Relaxed crystal structures

Ca2PbF8 (C2/m), relaxed in r2SCAN:
{"group": "C2/m", "cell": {"a": 9.856, "b": 7.435, "c": 4.536, "beta": 108.37}, "sites": [["Ca", "4i", 0.3465, 0, 0.6423], ["Pb", "2a", 0, 0, 0], ["F", "4i", 0.1273, 0, 0.7239], ["F", "4i", 0.4132, 0, 0.1946], ["F", "8j", 0.144, 0.1916, 0.2586]]}

PbGaF7 (Imma), relaxed in r2SCAN:
{"group": "Imma", "cell": {"a": 7.27, "b": 11.402, "c": 6.864}, "sites": [["Pb", "4a", 0, 0, 0], ["Ga", "4c", 0.25, 0.25, 0.25], ["F", "4e", 0, 0.25, 0.3246], ["F", "8h", 0, 0.457, 0.723], ["F", "16j", 0.2971, 0.3664, 0.4397]]}

PbScF7 (Imma), relaxed in r2SCAN:
{"group": "Imma", "cell": {"a": 7.739, "b": 11.836, "c": 6.894}, "sites": [["Pb", "4a", 0, 0, 0], ["Sc", "4c", 0.25, 0.25, 0.25], ["F", "4e", 0, 0.25, 0.3299], ["F", "8h", 0, 0.4661, 0.7204], ["F", "16j", 0.3102, 0.3707, 0.4465]]}

PbBeF6 (P21/c), relaxed in r2SCAN:
{"group": "P2_1/n", "cell": {"a": 5.523, "b": 10.075, "c": 8.698, "beta": 87.78}, "sites": [["Pb", "4e", 0.3861, 0.3226, 0.2994], ["Be", "4e", 0.9055, 0.1382, 0.1899], ["F", "4e", 0.1476, 0.1556, 0.2738], ["F", "4e", 0.9249, 0.2207, 0.0373], ["F", "4e", 0.6841, 0.1883, 0.29], ["F", "4e", 0.8805, 0.9885, 0.1546], ["F", "4e", 0.0928, 0.4275, 0.3596], ["F", "4e", 0.4403, 0.345, 0.0737]]}
